Relaxed point defects in INaBa2O6 (Fm-3m)

Each is one defect in a periodic cell, named by the atoms that it adds and removes. Nearby atoms may have rearranged, and its site needn't be the most stable one. Unless it was free, the lattice is the bulk crystal's, which may come from another functional.

One O vacancy (Ba12I6Na6O35, charge +2), loosely relaxed in r2SCAN+rVV10:
59
Lattice="8.3007 4.1503 -4.1503 4.1503 -8.3007 -4.1503 -4.1503 -4.1503 -8.3007" pbc="T T T"
Ba 6.144 -6.172 -14.455
O 2.26 -8.283 -12.455
I 4.132 -8.31 -12.467
O 6.016 -8.344 -12.485
O 4.165 -6.429 -12.464
O 8.305 -6.027 -12.45
O 6.401 -4.171 -12.452
O 4.398 -1.807 -12.457
Na 4.132 -4.147 -12.441
I 8.276 -4.143 -12.444
O 4.156 -8.311 -10.587
O -0.058 -4.136 -10.552
O 8.294 -4.149 -10.568
O 4.407 0.001 -10.648
Ba 2.075 -6.229 -10.401
Ba 6.202 -6.244 -10.384
Ba 2.111 -10.264 -10.283
Ba 6.242 -2.183 -10.27
Ba 2.004 -2.144 -10.309
O -0.008 -8.3 -10.175
O 4.125 -4.147 -10.178
O 1.864 -8.265 -8.281
Na 4.158 -8.288 -8.302
O -0.062 -6.405 -8.292
O 8.295 -6.409 -8.297
O 4.125 -6.027 -8.299
Na 0.062 -4.152 -8.303
O 2.248 -4.153 -8.302
I 4.127 -4.15 -8.302
O 6.01 -4.151 -8.303
Na 8.274 -4.149 -8.306
O 10.551 -4.147 -8.298
I 12.35 -4.149 -8.304
O 4.125 -2.275 -8.306
O -0.058 -1.901 -8.318
O 8.293 -1.887 -8.305
Na 4.133 -0.013 -8.307
O 6.401 -0.001 -8.282
I 8.277 -0.011 -8.311
O 4.126 -4.156 -6.426
O 8.304 -0.004 -6.427
Ba 2.008 -6.154 -6.297
Ba 6.252 -6.118 -6.334
Ba 6.144 2.002 -6.28
Ba 2.077 -2.055 -6.225
Ba 6.201 -2.071 -6.208
O 4.392 -8.299 -5.964
O -0.062 -4.16 -6.048
O 8.295 -4.155 -6.045
O 4.163 0.013 -6.024
O 4.401 -6.491 -4.156
O 1.864 -4.172 -4.187
Na 4.158 -4.152 -4.166
O -0.007 -2.279 -4.152
O 2.26 0.003 -4.168
O 4.154 -1.866 -4.143
I 4.133 0.012 -4.143
O 6.016 0.032 -4.11
Ba 2.112 -2.171 -2.19

One Ba vacancy (Ba11I6Na6O36, charge -2), loosely relaxed in r2SCAN+rVV10:
59
Lattice="8.3007 4.1503 -4.1503 4.1503 -8.3007 -4.1503 -4.1503 -4.1503 -8.3007" pbc="T T T"
Ba 6.319 -6.222 -14.535
I 4.192 -8.273 -12.483
O 6.082 -8.271 -12.493
O 2.324 -8.216 -12.532
O 4.216 -6.387 -12.498
Na 4.14 -4.15 -12.45
O 4.099 -1.917 -12.526
O 8.217 -5.968 -12.371
O 6.386 -4.073 -12.404
I 8.269 -4.101 -12.424
O 4.234 -8.221 -10.617
O -0.013 -4.163 -10.58
O 4.076 -0.089 -10.637
O 8.253 -4.085 -10.54
Ba 2.06 -6.305 -10.369
Ba 6.222 -6.2 -10.386
Ba 2.072 -2.069 -10.404
Ba 6.224 -1.973 -10.382
O 4.143 -4.144 -10.173
O -0.071 -8.204 -10.138
Na 4.078 -8.367 -8.382
O -2.315 -4.228 -8.398
O 10.536 -4.197 -8.371
O 0.076 -1.838 -8.379
Na 4.219 0.072 -8.377
O -0.03 -6.362 -8.261
O 8.294 -6.433 -8.304
O 4.131 -6.025 -8.299
O 6.016 -4.155 -8.285
Na 8.291 -4.156 -8.307
O 2.257 -4.136 -8.302
I 4.137 -4.142 -8.294
O 4.148 -2.263 -8.295
O 8.34 -1.908 -8.269
I 8.336 -0.023 -8.283
O 1.835 -8.215 -8.229
Na -0.073 -4.073 -8.237
O 6.467 -0.067 -8.231
O 4.136 -4.148 -6.414
O 8.348 -0.042 -6.398
Ba 6.223 2.079 -6.331
Ba 2.061 -6.228 -6.215
Ba 6.215 -6.234 -6.151
Ba 2.006 -2.074 -6.232
Ba 6.253 -2.074 -6.231
O 4.112 -8.339 -6.093
O 8.358 -4.113 -6.069
O 0.077 -4.215 -5.996
O 4.142 -0.003 -6.042
O 4.085 -6.469 -4.247
O 4.132 -1.891 -4.164
O 2.257 0 -4.163
I 4.138 -0.012 -4.162
O 6.017 -0.023 -4.156
I 8.269 4.117 -4.203
O 1.925 -4.192 -4.12
Na 4.223 -4.223 -4.086
O 0.084 -2.309 -4.086
Ba 2.063 -2.089 -2.075

One I vacancy (Ba12I5Na6O36, charge -7), loosely relaxed in r2SCAN+rVV10:
59
Lattice="8.3007 4.1503 -4.1503 4.1503 -8.3007 -4.1503 -4.1503 -4.1503 -8.3007" pbc="T T T"
Ba 6.509 -6.464 -14.806
Na 4.189 -4.294 -12.496
O 4.143 -2.207 -12.459
I 4.151 -8.278 -12.429
O 6.025 -8.261 -12.367
O 2.276 -8.216 -12.413
O 4.141 -6.407 -12.386
O 8.29 -6.01 -12.421
O 6.431 -4.161 -12.418
Ba 2.376 -1.77 -10.684
Ba 5.982 -1.783 -10.672
Ba 1.791 -10.655 -10.617
O 4.161 -8.235 -10.558
O 0.014 -4.214 -10.618
O 8.289 -4.159 -10.571
Ba 6.27 -6.177 -10.389
Ba 2.031 -6.236 -10.33
O 0.012 -8.269 -10.161
O 4.16 -4.187 -10.177
O 4.143 0.007 -10.246
Na 4.113 -8.344 -8.445
O 8.288 -6.467 -8.366
I 0 -8.29 -8.291
O 1.87 -8.269 -8.313
O 0.017 -6.419 -8.309
O 4.141 -6.024 -8.336
O 6.01 -4.162 -8.292
Na 8.135 -4.16 -8.293
O 10.232 -4.156 -8.297
O -1.931 -4.145 -8.307
Na 0.166 -4.142 -8.311
O 2.291 -4.141 -8.311
I 4.15 -4.149 -8.303
O 4.161 -2.276 -8.267
O 8.284 -1.883 -8.297
O 6.431 -0.031 -8.29
O 0.014 -1.835 -8.239
Na 4.188 0.044 -8.159
O 4.158 -8.307 -6.358
O 4.142 -4.116 -6.428
O 8.291 -0.034 -6.443
Ba 6.271 -2.064 -6.275
Ba 2.031 -2.124 -6.217
O 0.013 -4.141 -6.034
O 8.287 -4.087 -5.986
O 4.14 -0.067 -6.046
Ba 6.51 2.352 -5.986
Ba 2.317 -6.518 -5.932
Ba 5.928 -6.533 -5.919
I 0 -4.162 -4.163
O 1.87 -4.141 -4.187
O 0.014 -2.292 -4.181
O 4.159 -1.895 -4.218
O 6.025 -0.087 -4.192
O 2.276 -0.039 -4.237
I 4.151 -0.024 -4.174
O 4.158 -6.095 -4.146
Na 4.112 -4.008 -4.108
Ba 1.793 -1.837 -1.795

One I vacancy (Ba12I5Na6O36, charge -6, atomic moments summing to 0.8 μB), loosely relaxed in r2SCAN+rVV10:
59
Lattice="8.3007 4.1503 -4.1503 4.1503 -8.3007 -4.1503 -4.1503 -4.1503 -8.3007" pbc="T T T"
Ba 6.48 -6.435 -14.782
Na 4.187 -4.286 -12.494
O 4.142 -2.186 -12.458
I 4.151 -8.283 -12.434
O 6.028 -8.27 -12.384
O 2.275 -8.229 -12.421
O 4.142 -6.411 -12.396
O 8.289 -6.012 -12.428
O 6.431 -4.16 -12.42
Ba 2.34 -1.81 -10.651
Ba 1.82 -10.622 -10.594
O 4.162 -8.245 -10.561
O 0.008 -4.205 -10.611
O 8.297 -4.161 -10.569
Ba 6.009 -1.819 -10.64
Ba 6.265 -6.184 -10.384
Ba 2.037 -6.234 -10.336
O 4.142 0.005 -10.278
O 0.01 -8.274 -10.162
O 4.161 -4.182 -10.177
Na 4.115 -8.343 -8.432
O 8.295 -6.459 -8.358
I 0.002 -8.29 -8.29
O 1.873 -8.271 -8.31
O 0.01 -6.419 -8.308
O 4.137 -6.026 -8.33
I 4.151 -4.15 -8.301
O 6.012 -4.164 -8.29
Na 8.151 -4.159 -8.293
O 10.268 -4.156 -8.297
O -1.965 -4.146 -8.307
Na 0.151 -4.142 -8.311
O 2.289 -4.138 -8.314
O 4.162 -2.275 -8.274
O 8.292 -1.883 -8.296
O 6.429 -0.03 -8.293
O 0.009 -1.842 -8.247
Na 4.186 0.042 -8.173
O 4.138 -4.12 -6.426
O 8.29 -0.029 -6.442
O 4.157 -8.307 -6.327
Ba 6.264 -2.069 -6.27
Ba 2.037 -2.117 -6.219
Ba 2.294 -6.483 -5.963
Ba 5.959 -6.492 -5.953
O 0.006 -4.14 -6.035
O 8.295 -4.095 -5.994
O 4.14 -0.056 -6.043
Ba 6.481 2.322 -6.01
I 0 -4.162 -4.163
O 1.871 -4.142 -4.184
O 0.011 -2.29 -4.174
O 4.159 -1.889 -4.208
O 6.027 -0.073 -4.184
O 2.274 -0.03 -4.221
I 4.15 -0.018 -4.17
O 4.158 -6.115 -4.146
Na 4.114 -4.015 -4.109
Ba 1.82 -1.865 -1.823

One interstitial O atom (Ba12I6Na6O37, charge -2), loosely relaxed in r2SCAN+rVV10:
61
Lattice="8.3007 4.1503 -4.1503 4.1503 -8.3007 -4.1503 -4.1503 -4.1503 -8.3007" pbc="T T T"
Ba 6.197 -6.265 -14.504
I 4.119 -8.318 -12.451
O 6 -8.278 -12.455
O 8.31 -6.072 -12.487
Na 4.136 -4.172 -12.469
O 4.167 -1.9 -12.537
O 2.254 -8.349 -12.437
O 4.099 -6.439 -12.429
O 6.396 -4.229 -12.418
I 8.271 -4.196 -12.435
I 4.134 -0.023 -12.412
O 4.124 -8.372 -10.581
O 8.315 -4.238 -10.57
O 0.003 -4.077 -10.549
O 4.171 -0.154 -10.548
Ba 2.061 -10.398 -10.373
Ba 2.088 -6.217 -10.33
Ba 6.181 -6.24 -10.323
O 4.11 -4.138 -10.276
Ba 2.095 -2.124 -10.317
Ba 6.164 -2.132 -10.306
O -0.061 -8.312 -10.146
O 4.156 -6.209 -8.621
O 4.1 -2.157 -8.51
O 8.281 -6.442 -8.354
O 2.098 -4.213 -8.359
I 4.136 -4.185 -8.378
O 6.182 -4.142 -8.431
O 1.849 -8.326 -8.318
Na 4.135 -8.344 -8.288
O -0.07 -6.469 -8.269
Na -0.074 -4.173 -8.292
Na 8.344 -4.171 -8.298
O 10.557 -4.218 -8.255
O -2.289 -4.146 -8.317
O -0.002 -1.895 -8.338
O 8.32 -1.867 -8.3
Na 4.13 0 -8.278
I 8.298 0.011 -8.28
O 6.42 0.002 -8.24
O 8.332 -0.003 -6.402
Ba 1.993 -6.239 -6.281
Ba 6.271 -6.23 -6.296
Ba 2.043 -2.085 -6.288
Ba 6.242 -2.09 -6.262
Ba 6.207 2.056 -6.191
O 4.1 -8.21 -5.99
O 4.121 -4.951 -6
O -0.057 -4.114 -6.006
O 8.285 -4.133 -6.029
O 4.147 -3.478 -6.031
O 4.135 -0.08 -6.003
O 6.032 0.026 -4.161
O 1.859 -4.11 -4.146
O -0.037 -2.263 -4.1
O 2.267 -0.038 -4.117
I 4.153 -0.017 -4.122
Na 4.141 -4.181 -3.992
O 4.173 -1.859 -3.982
O 4.095 -6.486 -3.892
Ba 2.076 -2.069 -2.063

One interstitial O atom (Ba12I6Na6O37, charge -1, atomic moments summing to 0.9 μB), loosely relaxed in r2SCAN+rVV10:
61
Lattice="8.3007 4.1503 -4.1503 4.1503 -8.3007 -4.1503 -4.1503 -4.1503 -8.3007" pbc="T T T"
Ba 6.205 -6.258 -14.509
O 8.297 -6.068 -12.48
Na 4.138 -4.168 -12.469
O 4.154 -1.9 -12.526
O 2.258 -8.342 -12.444
I 4.126 -8.316 -12.442
O 6.005 -8.287 -12.436
O 4.109 -6.439 -12.436
O 6.396 -4.208 -12.435
I 8.27 -4.191 -12.439
I 4.135 -0.024 -12.415
O 4.115 -8.342 -10.568
O 8.28 -4.231 -10.564
O 0.023 -4.098 -10.542
O 4.159 -0.141 -10.544
Ba 2.057 -10.396 -10.367
Ba 6.197 -6.255 -10.355
Ba 2.073 -6.239 -10.361
Ba 2.08 -2.102 -10.352
O 4.122 -4.147 -10.269
Ba 6.18 -2.108 -10.346
O -0.039 -8.308 -10.157
O 4.156 -6.128 -8.571
O 4.11 -2.22 -8.51
I 4.135 -4.175 -8.396
O 1.848 -8.328 -8.295
Na 4.132 -8.313 -8.275
O -0.049 -6.463 -8.266
O 8.279 -6.441 -8.333
O -2.284 -4.165 -8.299
Na -0.036 -4.174 -8.281
O 2.184 -4.203 -8.295
O 6.089 -4.153 -8.327
Na 8.307 -4.174 -8.288
O 10.554 -4.203 -8.261
O 0.002 -1.895 -8.311
O 8.296 -1.879 -8.298
Na 4.131 -0.021 -8.276
I 8.291 0.003 -8.284
O 6.413 0 -8.248
O 8.328 -0.005 -6.408
Ba 1.974 -6.277 -6.229
Ba 6.289 -6.271 -6.241
Ba 2.008 -2.055 -6.236
Ba 6.27 -2.062 -6.228
Ba 6.206 2.056 -6.198
O 4.125 -4.947 -6.132
O 4.143 -3.465 -6.148
O 4.112 -8.219 -5.991
O 8.298 -4.151 -6.021
O -0.057 -4.133 -6.009
O 4.128 -0.07 -5.999
O 1.858 -4.14 -4.158
O 6.029 0.017 -4.158
Na 4.138 -4.179 -4.062
O -0.025 -2.268 -4.114
O 2.266 -0.031 -4.106
I 4.151 -0.018 -4.12
O 4.164 -1.868 -4.006
O 4.114 -6.478 -3.931
Ba 2.073 -2.082 -2.063

One interstitial Na atom (Ba12I6Na7O36, charge +1), loosely relaxed in r2SCAN+rVV10:
61
Lattice="8.3007 4.1503 -4.1503 4.1503 -8.3007 -4.1503 -4.1503 -4.1503 -8.3007" pbc="T T T"
Ba 6.239 -6.233 -14.594
O 4.158 -6.462 -12.559
O 6.022 -8.352 -12.511
I 4.139 -8.345 -12.459
O 8.332 -6.051 -12.494
Na 4.145 -4.158 -12.459
O 6.443 -4.179 -12.538
O 2.264 -8.325 -12.392
O 4.141 -1.922 -12.417
I 4.13 -0.058 -12.382
Ba 6.213 -6.287 -10.833
O 4.192 -8.242 -10.586
O 8.24 -4.215 -10.583
O -0.031 -4.143 -10.557
O 4.087 -0.06 -10.523
Ba 2.098 -6.242 -10.356
Ba 2.075 -2.126 -10.355
Ba 2.097 -10.403 -10.262
Ba 6.245 -2.101 -10.349
O 0.088 -8.294 -10.174
O 4.204 -4.184 -10.164
I 0.031 -8.309 -8.307
Na 4.187 -8.3 -8.276
O 8.505 -6.451 -8.318
O 0.014 -6.442 -8.273
O 4.263 -6.017 -8.257
Na 6.447 -6.025 -8.274
Na 0.034 -4.205 -8.253
O 2.28 -4.235 -8.316
O 10.568 -4.177 -8.313
I 4.15 -4.135 -8.282
Na 8.36 -4.111 -8.3
O 6.033 -3.971 -8.261
O 4.054 -2.272 -8.296
O 8.342 -1.891 -8.275
Na 4.189 -0.049 -8.297
O 6.448 -0.023 -8.317
O 1.907 -8.314 -8.231
O -2.277 -4.195 -8.168
O -0.011 -1.921 -8.19
O 4.133 -4.147 -6.402
O 8.293 0.002 -6.412
Ba 2.106 -6.233 -6.217
Ba 2.091 -2.093 -6.196
Ba 6.235 -2.087 -6.221
Ba 6.247 2.049 -6.215
O 4.218 -8.316 -5.961
O 8.232 -4.303 -6.024
O 0.061 -4.176 -6.007
O 4.213 -0.032 -6.022
Ba 6.18 -6.323 -5.735
O 2.313 0.087 -4.19
O 4.143 -6.461 -4.059
I 0.028 -4.164 -4.135
O 1.906 -4.156 -4.101
Na 4.146 -4.138 -4.119
O 0.023 -2.28 -4.147
O 4.095 -1.895 -4.122
O 6.061 -0.128 -4.091
I 4.194 -0.03 -4.14
Ba 2.088 -2.094 -2.063

One interstitial Ba atom (Ba13I6Na6O36, charge +2), loosely relaxed in r2SCAN+rVV10:
61
Lattice="8.3007 4.1503 -4.1503 4.1503 -8.3007 -4.1503 -4.1503 -4.1503 -8.3007" pbc="T T T"
Ba 6.326 -6.089 -14.593
O 4.06 -6.549 -12.764
O 5.894 -8.396 -12.722
I 4.009 -8.434 -12.608
O 2.162 -8.378 -12.469
O 8.274 -6.05 -12.464
O 6.4 -4.18 -12.489
Na 4.078 -4.147 -12.463
I 8.286 -4.168 -12.405
O 4.177 -1.934 -12.401
I 4.134 -0.079 -12.367
Ba 5.967 -6.436 -11.074
O 4.118 -8.289 -10.715
O -0.028 -4.236 -10.549
O 8.207 -4.236 -10.505
O 4.144 -0.042 -10.51
Ba 6.226 -2.004 -10.396
Ba 2.062 -10.383 -10.307
Ba 2.058 -6.345 -10.316
Ba 2.102 -2.161 -10.323
O 4.182 -4.113 -10.151
O 0.03 -8.287 -10.131
Ba 7.079 -5.442 -8.542
O 8.257 -1.738 -8.372
Na 4.221 -8.218 -8.288
O 4.482 -5.922 -8.302
O 2.221 -4.442 -8.349
Na 0.006 -4.205 -8.282
O 10.604 -4.249 -8.257
I 4.038 -4.064 -8.274
O -0.104 -1.976 -8.297
Na 4.159 -0.065 -8.285
O 6.425 0.12 -8.314
O 1.862 -8.316 -8.186
O -0.032 -6.459 -8.19
O -2.283 -4.184 -8.212
O 5.821 -3.481 -8.222
O 3.674 -2.247 -8.218
Na 8.739 -3.618 -8.045
O 4.023 -4.182 -6.409
O 8.301 0.051 -6.43
Ba 6.312 2.085 -6.285
Ba 2.073 -6.18 -6.224
O 8.028 -4.438 -6.18
Ba 2.006 -2.039 -6.176
Ba 6.202 -1.984 -6.225
O 4.152 -8.335 -5.958
O 0.022 -4.021 -6.029
O 4.228 -0.054 -5.997
Ba 6.02 -6.414 -5.823
Na 4.106 -4.136 -4.152
I 0.002 -4.044 -4.157
O 2.405 0.312 -4.178
O 4.091 -6.475 -4.059
O 1.875 -4.117 -4.131
O 0.046 -2.17 -4.124
O 3.868 -1.955 -4.136
I 4.26 -0.152 -4.113
O 4.889 1.614 -4.123
O 6.072 -0.549 -4.027
Ba 2.066 -2.089 -2.03

One interstitial I atom (Ba12I7Na6O36, charge +5), loosely relaxed in r2SCAN+rVV10:
61
Lattice="8.3007 4.1503 -4.1503 4.1503 -8.3007 -4.1503 -4.1503 -4.1503 -8.3007" pbc="T T T"
Ba 6.167 -6.303 -14.517
O 8.274 -6.098 -12.55
O 2.068 -8.353 -12.494
I 4.168 -8.409 -12.547
O 6.01 -8.413 -12.544
O 4.115 -6.535 -12.535
Na 4.132 -4.231 -12.538
O 6.387 -4.218 -12.535
I 8.257 -4.232 -12.479
O 4.045 -1.96 -12.491
O 4.113 -8.391 -10.669
O 8.262 -4.276 -10.617
O 0.018 -4.085 -10.644
O 4.127 0.042 -10.65
Ba 6.319 -6.316 -10.458
Ba 6.243 -2.157 -10.454
Ba 2.081 -10.447 -10.379
Ba 2.541 -6.299 -10.449
Ba 2.022 -2.159 -10.447
O -0.036 -8.316 -10.266
Na -0.002 -6.136 -10.293
O 4.225 -4.187 -10.248
O 1.839 -8.352 -8.383
Na 4.13 -8.351 -8.36
O 8.309 -6.456 -8.429
O -2.365 -4.154 -8.376
I 4.183 -4.184 -8.417
Na 8.285 -4.203 -8.355
O -0.097 -1.952 -8.37
O 8.367 -1.939 -8.396
Na 4.127 -0.071 -8.377
O 6.408 -0.094 -8.414
I 8.248 -0.097 -8.41
O 4.202 -6.042 -8.271
Na -0.016 -4.167 -8.318
O 2.332 -4.23 -8.295
O 10.558 -4.075 -8.321
O -0.056 -6.495 -8.245
O 6.013 -4.171 -8.22
O 4.142 -2.35 -8.25
O 8.318 -0.087 -6.54
Ba 1.996 -6.344 -6.35
Ba 6.275 -6.343 -6.343
Ba 2.041 -2.067 -6.3
Ba 6.249 -2.071 -6.295
Ba 6.097 1.993 -6.318
O 0.077 -4.216 -6.1
O 4.141 -4.206 -6.13
O 8.212 -4.24 -6.091
O 4.143 -0.086 -6.1
O 4.069 -8.27 -6.036
I 4.128 -4.267 -4.265
O 4.144 -6.119 -4.19
O 2.086 -4.199 -4.21
O 0.014 -2.373 -4.238
O 4.145 -1.945 -4.168
O 2.275 -0.068 -4.201
O 6.029 -0.075 -4.218
I 4.156 -0.017 -4.232
I 8.236 4.018 -4.181
Ba 1.597 -2.144 -2.155

One interstitial I atom (Ba12I7Na6O36, charge +4, atomic moments summing to 0.9 μB), loosely relaxed in r2SCAN+rVV10:
61
Lattice="8.3007 4.1503 -4.1503 4.1503 -8.3007 -4.1503 -4.1503 -4.1503 -8.3007" pbc="T T T"
Ba 6.187 -6.374 -14.555
O 8.271 -6.087 -12.656
O 6.408 -4.205 -12.574
I 4.146 -8.394 -12.54
O 5.997 -8.405 -12.538
O 2.113 -8.31 -12.48
O 4.13 -6.516 -12.536
Na 4.14 -4.247 -12.528
I 8.273 -4.229 -12.494
O 4.05 -2.021 -12.505
O 4.119 -8.367 -10.661
O 0.044 -3.939 -10.652
O 8.269 -4.343 -10.641
O 4.178 -0.115 -10.586
Ba 2.494 -6.307 -10.453
Ba 6.293 -6.304 -10.457
Ba 6.218 -2.154 -10.474
Ba 2.061 -10.503 -10.415
Ba 2.057 -2.12 -10.449
O -0.025 -8.171 -10.317
Na -0.061 -5.94 -10.157
O 4.223 -4.208 -10.22
O 8.283 -6.411 -8.494
O 1.844 -8.375 -8.433
Na 4.132 -8.369 -8.383
O -2.247 -4.345 -8.431
I 4.166 -4.193 -8.377
Na 8.262 -4.201 -8.359
O 8.39 -1.954 -8.4
Na 4.132 -0.074 -8.358
O 6.408 -0.127 -8.42
I 8.244 -0.115 -8.415
O 4.195 -6.054 -8.252
O 2.313 -4.252 -8.295
O 10.502 -4.212 -8.3
Na 0.015 -4.134 -8.285
O 4.118 -2.353 -8.25
O -0.11 -1.937 -8.338
O 0.003 -6.509 -8.171
O 6.001 -4.172 -8.198
O 8.315 -0.117 -6.548
Ba 2.038 -6.406 -6.315
Ba 6.241 -6.37 -6.304
Ba 6.241 -2.066 -6.293
Ba 2.036 -2.048 -6.311
Ba 6.125 2.02 -6.304
O 4.11 -4.161 -6.171
O 4.034 -8.417 -6.141
O 0.097 -4.236 -6.097
O 8.199 -4.238 -6.084
O 4.131 -0.103 -6.099
O -0.008 -2.394 -4.261
O 2.083 -4.173 -4.2
I 4.103 -4.174 -4.237
O 2.272 -0.03 -4.199
I 4.155 0.044 -4.232
O 6.029 -0.023 -4.241
I 8.26 3.972 -4.194
O 4.148 -5.994 -4.143
O 4.153 -1.858 -4.069
Ba 1.58 -2.167 -2.179

O in place of one Na atom (Ba12I6Na5O37, charge +1), loosely relaxed in r2SCAN+rVV10:
60
Lattice="8.3007 4.1503 -4.1503 4.1503 -8.3007 -4.1503 -4.1503 -4.1503 -8.3007" pbc="T T T"
Ba 6.207 -6.26 -14.555
O 2.274 -8.299 -12.456
I 4.14 -8.314 -12.49
O 8.387 -5.983 -12.452
Na 4.153 -4.153 -12.454
O 6.407 -4.1 -12.507
I 8.222 -4.135 -12.461
O 6.021 -8.307 -12.428
O 4.156 -6.435 -12.443
O 4.155 -1.891 -12.4
I 4.161 -0.007 -12.412
O 4.206 -8.375 -10.59
O 0 -4.146 -10.583
O 8.377 -4.148 -10.614
Ba 2.062 -6.1 -10.511
O 4.161 -0.003 -10.532
Ba 2.152 -10.443 -10.403
Ba 2.064 -2.067 -10.373
Ba 6.158 -6.31 -10.293
Ba 6.203 -2.052 -10.344
O 4.154 -4.17 -10.17
O 0.185 -8.294 -10.141
O 3.093 -7.852 -8.745
O 0.177 -6.457 -8.303
O 8.31 -6.413 -8.312
O -2.252 -4.183 -8.25
Na 0.018 -4.167 -8.305
O 2.27 -4.162 -8.306
O 6.014 -4.188 -8.292
Na 8.302 -4.172 -8.312
I 4.134 -4.123 -8.292
O 10.578 -4.147 -8.253
O 4.158 -2.264 -8.318
O -0.007 -1.888 -8.347
O 8.312 -1.919 -8.3
O 6.426 -0.053 -8.314
Na 4.155 0.011 -8.28
I 8.31 -0.04 -8.294
O 4.204 -6.028 -8.232
O 2.187 -8.497 -8.072
O 4.132 -4.122 -6.418
O 8.296 -0.054 -6.412
Ba 6.194 -6.281 -6.241
Ba 2.042 -2.06 -6.175
Ba 6.213 -2.087 -6.238
Ba 2.148 -6.2 -6.148
Ba 6.307 1.999 -6.146
O 4.157 -8.301 -5.969
O 0.034 -4.202 -6.027
O 8.315 -4.136 -6.049
O 4.164 0.01 -6.043
O -0.004 -2.331 -4.152
O 4.156 -1.873 -4.163
O 2.283 0.007 -4.167
I 4.144 0.011 -4.167
O 6.031 0.012 -4.161
O 4.18 -6.425 -4.097
O 1.898 -4.195 -4.114
Na 4.169 -4.15 -4.134
Ba 1.974 -1.974 -2.184

O in place of one Na atom (Ba12I6Na5O37, charge +3), loosely relaxed in r2SCAN+rVV10:
60
Lattice="8.3007 4.1503 -4.1503 4.1503 -8.3007 -4.1503 -4.1503 -4.1503 -8.3007" pbc="T T T"
Ba 6.212 -6.349 -14.518
O 2.248 -8.324 -12.488
I 4.123 -8.317 -12.534
O 6.01 -8.301 -12.53
O 4.13 -6.435 -12.548
O 8.379 -6.001 -12.457
Na 4.089 -4.174 -12.457
O 6.325 -4.144 -12.461
I 8.127 -4.176 -12.449
O 4.136 -1.896 -12.414
I 4.131 -0.021 -12.408
O 4.176 -8.243 -10.663
O -0.008 -4.196 -10.563
O 8.416 -4.173 -10.628
Ba 2.047 -10.398 -10.527
O 4.142 0 -10.533
Ba 2.121 -6.188 -10.419
Ba 2.029 -2.128 -10.368
Ba 6.082 -2.101 -10.355
Ba 6.113 -6.354 -10.246
O 4.131 -4.139 -10.192
O 0.127 -8.318 -10.121
O 3.716 -8.753 -8.505
O 0.147 -6.505 -8.291
O 8.292 -6.459 -8.294
O 4.125 -6.011 -8.31
Na 0.012 -4.158 -8.312
Na 8.271 -4.226 -8.321
O 10.557 -4.159 -8.269
O 2.255 -4.139 -8.293
I 4.132 -4.143 -8.31
O 6.013 -4.134 -8.326
O 4.139 -2.26 -8.309
O 8.317 -1.972 -8.327
O -0.023 -1.889 -8.325
I 8.284 -0.168 -8.315
Na 4.132 0.004 -8.28
O 6.455 0.074 -8.322
O -2.281 -4.173 -8.242
O 2.488 -8.408 -8.127
O 8.289 0.121 -6.493
O 4.137 -4.141 -6.425
Ba 6.186 -6.28 -6.301
Ba 2.226 -6.25 -6.263
Ba 2.111 -2.017 -6.279
Ba 6.13 -2.148 -6.181
O 8.265 -4.178 -6.094
Ba 6.159 2.005 -6.079
O 4.159 -8.298 -5.971
O -0.01 -4.006 -5.984
O 4.152 -0.029 -6.03
Na 4.133 -4.152 -4.16
O 1.806 -4.005 -4.158
O 2.272 -0.043 -4.152
O 4.131 -6.432 -4.103
O 4.146 -1.92 -4.147
I 4.138 -0.041 -4.145
O 6.018 -0.044 -4.144
O -0.12 -1.682 -3.963
Ba 2.054 -1.934 -2.109

O in place of one Na atom (Ba12I6Na5O37, charge -1), loosely relaxed in r2SCAN+rVV10:
60
Lattice="8.3007 4.1503 -4.1503 4.1503 -8.3007 -4.1503 -4.1503 -4.1503 -8.3007" pbc="T T T"
Ba 6.24 -6.251 -14.535
O 2.289 -8.303 -12.516
I 4.173 -8.31 -12.499
O 6.062 -8.303 -12.496
O 4.168 -6.425 -12.513
Na 4.136 -4.156 -12.459
O 6.333 -4.221 -12.495
I 8.168 -4.11 -12.452
O 8.381 -5.966 -12.443
O 4.149 -1.883 -12.413
I 4.179 0.002 -12.417
O 4.175 -8.294 -10.647
O 0.026 -4.151 -10.578
O 8.196 -4.131 -10.579
O 4.166 -0.001 -10.542
Ba 2.168 -10.384 -10.394
Ba 2.146 -6.245 -10.391
Ba 2.089 -2.077 -10.377
Ba 6.166 -6.297 -10.304
Ba 6.215 -2.055 -10.348
O -0.001 -8.284 -10.171
O 4.172 -4.137 -10.18
O 2.721 -8.978 -8.323
O -0.186 -6.395 -8.309
O 8.359 -6.426 -8.313
O 4.159 -5.991 -8.29
O -2.242 -4.183 -8.261
Na 0.019 -4.163 -8.31
Na 8.312 -4.177 -8.324
O 2.274 -4.122 -8.315
I 4.153 -4.13 -8.293
O 6.037 -4.134 -8.278
O 10.593 -4.123 -8.271
O 4.163 -2.252 -8.305
O 0.022 -1.893 -8.347
O 8.272 -1.939 -8.28
I 8.351 -0.068 -8.305
Na 4.186 0.032 -8.289
O 6.466 0.009 -8.328
O 1.808 -7.845 -8.249
O 4.138 -4.115 -6.41
O 8.311 -0.047 -6.423
Ba 6.19 -6.278 -6.277
Ba 2.165 -6.215 -6.19
Ba 6.236 -2.087 -6.237
Ba 2.046 -2.027 -6.197
Ba 6.311 2.079 -6.239
O 8.332 -4.169 -6.071
O 4.188 -8.287 -5.971
O 0.067 -4.246 -6.039
O 4.202 -0.008 -6.038
O 0.181 -2.381 -4.182
O 4.167 -1.886 -4.15
O 2.321 0.015 -4.169
I 4.187 -0.004 -4.157
O 4.206 -6.415 -4.105
O 1.93 -4.314 -4.121
Na 4.178 -4.149 -4.135
O 6.06 -0.035 -4.136
Ba 2.018 -1.999 -2.151
